Relaxed structures: amorphous Ge39Ta26Te35 oxide

A learned potential made each cell by melting and quenching, and DFT then relaxed it at 0 K.

A cell of the glass, with its volume free (Ge12O66Ta8Te11), relaxed in r2SCAN+rVV10:
97
Lattice="11.5749 0 0 0 11.5749 0 0 0 11.5749" pbc="T T T"
O 0.614 1.87 0.272
O 5.051 9.501 0.388
O 10.646 9.16 0.521
Te 3.349 8.65 0.634
O 7.029 3.576 0.986
O 9.999 3.036 1.135
Ge 5.262 3.687 1.189
O 8.782 10.55 1.362
O 4.59 2.19 1.742
Te 11.423 2.022 1.992
O 4.173 7.602 1.983
O 3.069 10.105 1.998
O 4.826 4.995 2.236
O 7.409 6.079 2.447
Ta 10.28 9.444 2.439
O 0.245 10.696 2.64
O 2.067 1.119 2.665
O 0.695 3.587 2.678
O 9.07 8.088 2.835
O 0.117 8.079 3.044
Ge 1.916 10.922 2.985
Ge 3.611 1.884 3.138
Te 9.154 6.028 3.186
Ge 6.012 5.528 3.398
O 9.018 4.113 3.623
Ge 4.28 8.024 3.681
O 1.778 5.712 3.801
O 9.543 10.731 3.809
O 7.723 1.609 3.86
O 3.203 3.366 3.995
O 4.462 0.75 4.101
O 4.997 9.565 4.058
O 2.634 8.046 4.249
O 6.391 4.104 4.314
O 5.287 6.769 4.386
Te 7.68 11.102 4.442
Te 1.485 4.013 4.516
Ta 0.901 7.347 4.579
O 2.333 10.762 4.681
O 11.003 1.653 4.855
Te 7.919 3.129 4.949
O 8.479 6.437 4.937
O 10.584 8.343 5.306
Ta 4.198 10.808 5.308
O 11.494 5.733 5.42
O 7.885 9.309 5.424
Te 10.603 0.14 5.775
O 8.66 0.262 5.934
Ta 8.997 7.966 6.037
O 6.025 11.323 6.015
O 6.274 2.457 6.098
O 2.67 4.849 6.433
O 1.177 8.023 6.375
O 3.897 9.295 6.504
O 3.71 0.525 6.813
Ge 11.081 5.38 7.094
O 10.644 3.675 7.16
Ta 5.644 1.272 7.285
Ge 2.49 8.668 7.289
O 9.653 6.366 7.369
O 10.493 0.867 7.605
O 8.964 8.694 7.918
Ta 2.718 5.436 8.136
O 1.884 10.133 8.101
Ge 10.856 2.394 8.338
O 0.767 5.64 8.267
O 2.914 7.362 8.349
O 4.611 2.499 8.387
O 7.195 1.252 8.472
O 4.688 5.544 8.642
O 4.967 11.295 8.696
Te 2.98 11.548 8.78
O 7.39 6.63 8.872
O 0.874 2.142 8.994
Te 9.069 7.334 9.24
O 5.735 8.632 9.317
O 2.694 4.036 9.516
O 9.862 2.71 9.786
O 7.179 3.602 9.821
Ta 5.512 6.742 9.804
Ge 4.255 2.88 10.057
Te 7.351 1.69 10.304
Ta 5.497 10.2 10.253
O 3.456 10.403 10.302
Ge 1.478 2.903 10.486
O 7.171 11.009 10.625
O 5.519 1.603 10.73
O 8.35 8.593 10.66
O 2.947 1.957 10.832
O 0.412 4.313 10.876
O 4.129 7.224 10.937
Ge 10.355 3.765 11.149
O 4.69 4.173 11.174
Ge 7.485 4.649 11.218
O 9.196 5.105 11.184
Te 9.26 10.188 11.168
O 6.57 6.108 11.272

A cell of the glass, with its volume free (Ge13O68Ta8Te11), relaxed in r2SCAN+rVV10:
100
Lattice="11.4944 0 0 0 11.4944 0 0 0 11.4944" pbc="T T T"
O 10.792 1.611 0.125
O 1.463 8.758 0.473
O 0.398 6.423 0.641
Te 4.259 7.458 0.591
O 3.763 2.97 0.711
O 7.895 8.094 0.733
Ge 0.91 4.803 1.044
Te 7.659 6.191 1.073
Te 6.812 2.159 1.165
O 11.246 10.72 1.248
O 8.508 3.125 1.304
Te 7.041 9.674 1.432
Te 11.389 8.757 1.491
Ge 10.12 2.473 1.581
O 4.626 5.674 1.56
O 11.138 3.842 1.783
O 5.5 8.239 1.756
O 9.341 6.368 2.03
O 2.196 4.811 2.24
O 8.814 10.08 2.248
Ta 3.985 4.077 2.334
O 5.839 3.115 2.428
O 7.525 0.974 2.618
O 10.189 1.325 2.877
O 3.086 2.4 3.206
O 6.451 9.981 3.23
Ge 9.006 0.053 3.305
Ge 9.09 6.595 3.771
Te 2.704 0.791 4.001
O 7.85 7.791 4.048
O 4.583 4.546 4.105
O 8.331 5.061 4.163
O 10.65 7.142 4.305
O 10.313 10.693 4.368
O 5.048 7.464 4.549
O 10.73 3.733 4.737
Ta 6.332 8.837 4.743
O 1.049 1.171 4.765
O 8.072 0.236 4.932
Te 6.624 1.508 5.019
Ge 4.934 5.845 5.17
O 3.905 1.074 5.423
O 5.132 10.115 5.404
Te 0.697 7.241 5.477
Ta 0.087 2.616 5.759
O 1.859 3.461 5.785
Ge 7.813 4.649 5.777
O 7.621 2.902 5.888
O 6.371 5.584 6.116
O 3.446 5.863 6.092
O 0.177 8.918 6.144
O 10.143 1.33 6.195
Te 10.051 10.952 6.239
O 7.347 8.996 6.388
O 2.83 10.481 6.554
O 6.112 0.759 6.669
O 0.014 6.109 6.747
Ge 4.473 11.25 6.654
Ge 2.948 4.294 6.772
O 8.982 5.247 6.907
O 4.437 3.395 6.959
O 2.13 7.851 7.244
O 0.218 11.126 7.282
O 11.399 3.401 7.578
Ta 1.487 9.726 7.642
Ta 10.49 4.944 8.04
Ge 6.91 9.571 7.974
O 5.21 10.078 8.071
O 4.093 0.77 8.243
O 2.358 5.066 8.243
O 4.645 7.113 8.241
Ge 2.941 6.725 8.33
Ge 4.744 2.409 8.367
O 8.07 10.85 8.415
O 6.381 2.676 8.79
O 6.714 5.279 8.847
O 7.13 8.204 9.062
O 0.35 8.884 9.088
O 2.597 10.208 9.134
Ge 6.056 6.831 9.228
O 9.373 4.084 9.27
O 11.174 6.158 9.392
O 3.632 3.099 9.571
Ge 7.735 0.346 9.855
Ta 7.545 3.859 9.856
Ta 4.278 10.726 9.92
O 2.373 7.135 9.963
O 8.297 1.946 10.142
O 6.138 11.378 10.292
Ta 0.526 7.521 10.363
Te 2.55 2.372 10.929
O 5.596 6.682 10.935
O 4.522 9.18 10.931
O 3.631 0.556 11.036
O 8.343 5.616 10.969
Te 10.738 11.316 11.014
O 1.536 4.083 11.065
O 8.865 11.042 11.084
O 10.493 8.559 11.343
O 6.517 3.74 11.412

A cell of the glass, with its volume free (Ge12O66Ta8Te11), relaxed in r2SCAN+rVV10:
97
Lattice="11.3653 0 0 0 11.3653 0 0 0 11.3653" pbc="T T T"
Ge 6.167 3.027 0.108
O 2.932 4.267 0.148
O 9.217 6.013 0.175
O 10.47 1.571 0.267
O 7.895 3.355 0.334
O 11.166 7.969 0.548
O 2.588 8.816 0.488
O 7.539 8.895 0.452
O 6.666 0.153 0.857
Ta 4.334 5.645 0.855
O 5.175 7.287 1.146
Ta 0.765 9.543 1.072
Ge 8.553 4.734 1.214
O 5.293 2.366 1.461
O 10.5 10.206 1.77
Ta 10.628 2.164 1.927
O 1.065 2.665 1.904
O 2.702 6.245 1.968
Te 5.367 0.449 2.099
O 9.823 3.897 2.077
O 1.822 10.911 2.139
O 7.479 5.674 2.185
Te 6.818 8.539 2.188
O 4.952 4.86 2.534
O 5.418 9.735 2.493
O 8.804 1.117 2.643
O 1.13 8.425 2.729
Te 2.874 7.785 3.036
O 8.115 9.725 2.98
Ge 9.528 10.823 3.109
Te 2.259 3.67 3.176
O 11.099 0.727 3.316
O 7.241 3.481 3.547
O 0.731 4.664 3.634
Ta 1.602 0.284 3.843
O 6.443 0.862 3.795
Ta 6.364 5.161 3.758
Ge 7.969 1.981 4.016
O 1.937 2.113 4.273
O 5.099 6.799 4.293
O 3.345 11.102 4.54
Te 0.23 6.391 4.577
O 2.073 6.934 4.601
O 7.774 6.17 4.736
O 9.643 10.445 4.839
O 9.516 2.44 4.85
O 3.034 4.441 4.939
O 4.593 2.215 5.085
O 0.925 10.575 5.243
O 5.804 4.52 5.567
Te 8.066 7.779 5.647
Ge 5.824 1.112 5.714
O 11.118 8.082 5.735
O 7.512 1.635 5.824
Ge 4.794 7.426 5.902
O 3.637 8.746 5.893
Ge 3.847 10.462 6.093
O 5.598 10.785 6.074
Te 4.212 3.766 6.204
O 0.289 5.461 6.183
Ta 10.817 9.857 6.254
O 6.359 8.055 6.447
Ta 9.415 1.96 6.723
O 10.458 0.489 6.92
O 4.125 6.277 7.033
O 8.636 6.776 7.184
O 10.6 3.242 7.284
O 9.101 9.32 7.277
O 5.443 1.769 7.484
O 3.304 11.343 7.535
Ta 0.235 4.767 8.005
O 0.351 9.929 8.039
O 8.411 1.757 8.402
O 1.498 6.142 8.504
Ge 8.811 8.031 8.455
Ge 3.248 6.439 8.626
O 3.724 4.676 8.811
O 3.213 8.28 8.786
Te 4.657 0.793 8.879
O 10.229 5.353 9.036
Te 0.143 0.007 9.235
O 1.187 3.547 9.166
O 7.237 8.119 9.221
O 7.14 10.853 9.487
O 3.36 1.98 9.586
O 10.096 7.905 9.629
O 9.702 11.007 9.638
Ge 2.798 3.667 9.891
O 6.212 1.983 10.04
Te 8.216 0.955 10.108
Ge 6.719 9.356 10.351
O 3.765 6.641 10.48
Ge 3.615 8.428 10.512
O 4.994 9.516 10.541
Te 10.844 6.527 10.722
O 0.825 10.43 10.71
O 5.598 4.647 11.184

A cell of the glass, with its volume free (Ge12O66Ta8Te11), relaxed in r2SCAN+rVV10:
97
Lattice="11.1928 0 0 0 11.1928 0 0 0 11.1928" pbc="T T T"
O 5.171 8.92 0.025
O 9.722 3.068 0.349
O 5.786 5.815 0.349
O 6.799 3.231 0.428
O 3.902 3.679 0.373
Ge 9.087 7.052 0.366
O 1.106 4.518 0.501
Ge 2.769 4.972 0.683
O 7.661 8.03 0.734
O 1.496 10.885 0.768
Ge 0.171 3.065 1.038
O 10.592 7.561 1.015
O 8.628 5.522 1.065
O 8.932 10.64 1.198
Ta 4.926 2.296 1.269
O 3.716 10.251 1.522
Ta 6.831 4.936 1.748
Te 5.355 9.455 1.991
O 1.823 8.111 2.098
Ge 1.941 0.617 2.201
O 3.376 1.661 2.156
O 0.604 1.782 2.241
O 3.07 5.533 2.319
O 6.145 1.209 2.397
O 4.583 7.829 2.521
O 5.608 3.65 2.589
O 10.91 4.07 2.632
Ge 0.142 7.979 2.552
O 8.138 3.819 2.81
Ge 3.014 7.166 2.969
O 10.65 9.476 3.082
Ta 9.242 10.789 3.098
O 8.906 1.451 3.242
O 6.748 6.108 3.168
Te 9.717 5.25 3.397
Ta 7.167 2.293 3.542
O 7.554 10.131 3.508
O 11.158 6.627 3.669
O 1.934 10.857 3.721
O 4.962 10.392 3.981
O 2.545 7.299 4.623
O 6.542 8.249 4.554
O 4.716 6.041 4.789
O 6.468 3.364 4.978
O 6.949 1.013 5.086
O 9.885 4.373 5.117
Te 6.451 10.225 5.113
O 9.437 10.81 5.08
Te 6.526 6.503 5.174
O 0.082 1.614 5.26
Te 0.795 3.362 5.342
Te 3.931 4.013 5.499
Te 2.615 10.873 5.549
O 2.501 2.693 6.039
O 3.514 9.243 5.998
Ge 9.893 0.888 6.141
Ta 3.586 7.252 6.273
O 1.004 10.304 6.28
O 2.926 5.33 6.445
O 8.747 2.201 6.525
Ta 6.594 2.429 6.775
O 5.41 7.247 6.752
O 5.281 1.073 6.982
O 4.988 3.707 6.996
O 0.156 3.626 7.069
O 7.522 4.325 7.065
Ta 9.353 4.223 7.172
O 9.724 6.057 7.437
O 10.068 0.138 7.722
O 10.634 8.65 7.734
O 2.876 7.485 8.038
O 1.295 1.148 8.204
Te 0.333 10.298 8.363
Ge 10.372 7.173 8.6
O 6.749 2.377 8.743
O 9.51 3.469 8.89
O 3.738 2.199 9.145
Te 1.788 2.633 9.14
Te 4.984 0.755 9.168
O 0.601 6.461 9.346
O 6.319 7.252 9.288
Ge 2.175 7.172 9.599
Te 5.856 5.444 9.664
O 3.419 10.769 9.677
O 7.596 4.857 9.77
O 9.14 7.275 9.838
O 7.541 9.843 9.83
O 10.449 10.173 10.05
O 8.421 1.1 10.226
Ta 8.278 2.954 10.306
O 3.164 6.05 10.518
Ge 6.705 8.469 10.501
O 1.999 8.611 10.552
Ge 8.902 10.685 10.632
O 1.011 2.093 10.777
O 5.217 1.064 11.084
Ge 2.816 10.036 11.147

A cell of the glass, with its volume free (Ge12O66Ta8Te11), relaxed in r2SCAN+rVV10:
97
Lattice="11.1624 0 0 0 11.1624 0 0 0 11.1624" pbc="T T T"
O 8.182 5.585 0.182
Ta 2.226 5.86 0.271
O 2.905 3.995 0.512
O 7.862 2.932 0.747
O 10.329 3.905 0.677
O 8.885 10.003 0.736
Ge 8.439 0.535 0.907
O 5.86 7.196 0.867
Te 7.664 8.472 0.942
O 2.305 11.104 1.055
Ge 0.525 0.555 1.347
Ge 7.502 4.478 1.445
O 4.207 1.922 1.462
O 9.855 1.256 1.676
O 1.054 5.804 1.817
O 3.511 6.258 1.811
O 5.876 4.624 1.925
O 7.212 0.865 2.112
O 0.881 2.182 2.053
O 6.631 9.472 2.133
Ta 10.344 3.061 2.485
Ta 5.187 6.425 2.65
Te 3.414 0.979 2.844
O 8.715 4.578 2.838
O 0.28 10.652 2.751
O 4.428 10.409 2.865
O 7.24 6.719 2.96
Te 1.982 4.889 3.276
Ta 6.406 10.949 3.406
O 0.222 4.145 3.634
O 4.831 7.971 3.558
O 2.246 8.975 3.568
O 5.075 1.263 3.82
O 9.47 2.36 4.058
O 3.461 2.973 4.149
Ge 8.294 5.917 4.063
O 4.789 5.296 4.209
Te 5.32 3.381 4.255
O 8.027 10.192 4.316
Ge 3.909 9.198 4.431
Te 1.03 10.153 4.467
O 9.705 6.753 4.722
O 1.957 6.008 4.755
O 1.214 1.09 4.929
O 7.084 1.263 4.875
O 5.556 10.017 5.14
O 2.862 10.477 5.328
O 7.398 5.228 5.428
Te 8.781 1.457 5.567
O 7.225 7.871 5.551
O 3.658 8.019 5.829
Ge 7.21 9.592 5.759
O 0.65 7.895 6.038
Te 2.661 1.364 6.165
O 5.221 3.12 6.167
Ta 2.323 6.942 6.502
O 8.188 2.989 6.556
Te 10.165 7.104 6.616
O 2.032 3.092 6.686
Te 6.582 6.489 6.745
O 9.49 8.941 6.677
O 7.615 10.494 7.215
Ge 6.558 3.119 7.317
O 0.886 5.512 7.265
O 3.378 5.566 7.482
O 1.65 0.559 7.565
O 8.143 6.674 7.72
O 6.149 4.689 8.126
Ta 1.698 4.167 8.234
O 2.254 7.886 8.183
O 10.215 0.089 8.265
Te 9.114 9.749 8.443
O 6.56 1.913 8.533
O 0.188 2.88 8.614
Ge 4.549 5.396 8.845
O 5.494 7.031 8.832
O 10.72 8.478 8.934
Ta 0.645 1.097 9.123
O 3.609 3.802 9.085
Ge 1.244 8.517 9.438
O 8.524 3.515 9.453
O 1.77 10.22 9.689
O 1.3 5.034 9.94
O 2.123 1.895 10.002
Ge 7.195 2.449 10.17
O 4.288 0.654 10.327
Te 9.6 4.775 10.331
O 7.89 0.847 10.446
O 3.949 6.199 10.397
Ge 5.214 7.794 10.454
O 6.734 8.878 10.463
O 5.626 3.188 10.598
Ge 3.2 10.54 10.748
O 11.104 0.534 10.836
Ta 3.826 2.583 10.789
O 3.915 8.951 10.751
O 1.464 7.566 10.886

A cell of the glass, with its volume free (Ge12O66Ta8Te11), relaxed in r2SCAN+rVV10:
97
Lattice="11.2148 0 0 0 11.2148 0 0 0 11.2148" pbc="T T T"
O 6.395 0.598 0.228
O 3.001 4.39 0.23
O 9.878 9.608 0.539
Ta 6.582 2.477 0.86
Ta 7.838 7.275 0.923
O 0.801 5.584 1.011
O 5.032 9.117 1.022
O 6.29 6.321 1.068
O 1.097 8.368 1.144
Ge 0.082 9.754 1.624
O 1.239 11.079 1.595
O 1.912 2.719 1.802
O 5.366 3.539 1.76
Ge 2.116 4.57 1.825
O 7.918 2.173 2.114
O 8.979 6.491 2.233
O 7.664 8.805 2.163
O 3.506 5.53 2.34
O 3.54 0.534 2.495
O 10.74 1.371 2.747
Ta 5.367 5.434 2.663
Ge 4.841 8.863 2.758
Te 1.601 1.246 2.915
O 3.103 8.933 2.918
O 10.449 9.392 3.112
O 7.146 4.92 3.172
O 5.372 7.296 3.313
O 9.648 3.7 3.45
Ge 8.701 9.489 3.378
Ta 9.15 1.776 3.527
O 1.304 4.667 3.477
O 5.575 10.17 3.64
O 8.428 11.199 3.648
Te 4.887 0.867 3.753
Ta 8.886 5.299 3.897
O 3.751 2.51 4.186
O 1.231 7.492 4.441
Ge 2.311 8.812 4.448
O 4.975 4.943 4.526
O 1.364 10.292 4.673
O 10.355 6.117 4.779
O 8.385 8.529 4.849
Ta 1.016 5.663 5.01
O 3.986 0.278 5.367
O 8.671 2.155 5.418
Ge 4.562 3.474 5.382
O 10.705 0.716 5.583
O 8.132 4.803 5.628
O 6.14 2.753 5.692
O 2.872 5.76 5.688
O 3.411 8.645 5.814
Te 4.497 6.756 5.996
O 0.529 4.258 6.265
Ge 8.874 9.151 6.405
O 10.657 9.197 6.415
Te 0.647 10.684 6.455
O 8.225 10.769 6.618
Ge 9.266 1.006 6.746
O 6.179 8.057 6.835
Te 4.897 10.518 6.806
O 3.704 3.399 6.933
Ta 7.51 3.481 6.858
O 5.523 5.329 7.084
O 0.962 6.439 7.379
O 8.38 2.074 7.832
O 3.331 10.27 7.824
O 4.954 0.883 7.89
O 3.75 6.992 7.919
O 8.556 8.3 7.95
O 10.463 0.304 8.025
Ge 0.528 4.534 7.994
Te 1.996 7.768 8.186
O 10.838 2.946 8.338
O 6.168 3.227 8.319
O 8.259 4.81 8.264
Te 4.614 4.223 8.411
O 1.741 0.863 8.627
Te 6.787 7.844 8.576
O 2.076 4.309 8.822
O 5.949 9.572 8.946
Ge 3.486 0.64 8.955
O 10.723 5.455 9.187
Ge 0.225 1.562 9.281
O 0.118 9.147 9.524
O 3.733 2.323 9.722
Te 9.141 4.54 9.88
Te 9.823 10.159 9.875
O 1.991 7.07 10.009
Ge 2.343 3.321 10.293
O 4.069 10.855 10.328
O 10.541 0.589 10.504
O 8.624 6.253 10.626
O 0.87 2.519 10.656
O 7.263 3.568 10.844
O 7.274 8.706 10.789
Ta 5.725 10.141 10.861
Te 0.409 7.069 11.143
